Relaxed crystal structures

Ba3Sc2S6 (I4/mmm), relaxed in r2SCAN:
{"group": "I4/mmm", "cell": {"a": 4.947, "c": 24.971}, "sites": [["Ba", "2a", 0, 0, 0], ["Ba", "4e", 0, 0, 0.1758], ["Sc", "4e", 0, 0, 0.3967], ["S", "4e", 0, 0, 0.3012], ["S", "8g", 0, 0.5, 0.0829]]}

Sr3Y2O6 (I4/mmm), relaxed in r2SCAN:
{"group": "I4/mmm", "cell": {"a": 4.294, "c": 20.372}, "sites": [["Sr", "2a", 0, 0, 0], ["Sr", "4e", 0, 0, 0.1824], ["Y", "4e", 0, 0, 0.4001], ["O", "4e", 0, 0, 0.2966], ["O", "8g", 0, 0.5, 0.0794]]}
